Relaxed surfaces of Sc3In2Te6 (C2/m)

Miller indices refer to the conventional cell with roughly a = 7.3 Å, b = 12.6 Å, c = 8.0 Å, beta = 107.9°. A slab's termination, or an adsorbate's site, needn't be the most stable one. Unless it was free, the lattice is the bulk crystal's, which may come from another functional.

A (24-1) slab (10 In, 15 Sc and 30 Te atoms), relaxed in r2SCAN with the first 23 atoms held:
55
Lattice="11.5727 0 0 2.9321 12.6483 0 0 0 28.3344" pbc="T T F"
Sc 9.165 8.316 11.799
Te 9.959 1.133 11.967
In 1.846 6.926 12.186
Te 2.338 0.089 12.431
Sc 6.093 5.532 12.565
Te 9.85 11.019 12.775
Te 13.82 9.945 13.191
Sc 3.072 2.784 13.401
Te 6.827 8.226 13.535
In 7.319 1.39 13.78
Te 10.778 7.183 13.999
Sc 0 0 14.167
Te 3.726 5.465 14.335
In 7.186 11.259 14.555
Te 7.678 4.422 14.799
Sc 11.433 9.865 14.933
Te 0.685 2.703 15.143
Te 4.655 1.63 15.559
Sc 8.412 7.116 15.769
Te 12.166 12.559 15.903
In 12.659 5.722 16.148
Te 4.545 11.515 16.368
Sc 5.34 4.333 16.535
In 5.601 11.484 7.453
Te 5.845 4.588 7.553
Te 2.588 1.791 8.236
Sc 6.736 6.738 9.09
In 7.761 2.896 9.297
Te 3.012 11.299 9.269
Te 7.524 9.437 9.521
Sc 3.851 3.941 9.556
Te 11.592 8.367 10.209
Sc 0.804 1.225 10.351
Te 4.332 6.767 10.503
Te 8.491 5.553 10.866
Sc 12.345 11.002 11.122
Te 1.478 4.008 11.245
In 4.989 9.826 11.171
Te 5.459 2.813 11.605
Te 9.045 9.835 16.73
Te 13.026 8.641 17.089
Sc 2.16 1.646 17.212
In 9.515 2.822 17.163
Te 6.014 7.096 17.468
Te 10.173 5.881 17.831
Sc 13.701 11.423 17.983
Te 2.913 4.281 18.126
Te 6.981 3.212 18.813
Sc 10.654 8.707 18.778
In 6.744 9.753 19.038
Te 11.492 1.35 19.065
Sc 7.769 5.911 19.245
Te 11.917 10.857 20.098
Te 8.66 8.06 20.782
In 8.904 1.164 20.882
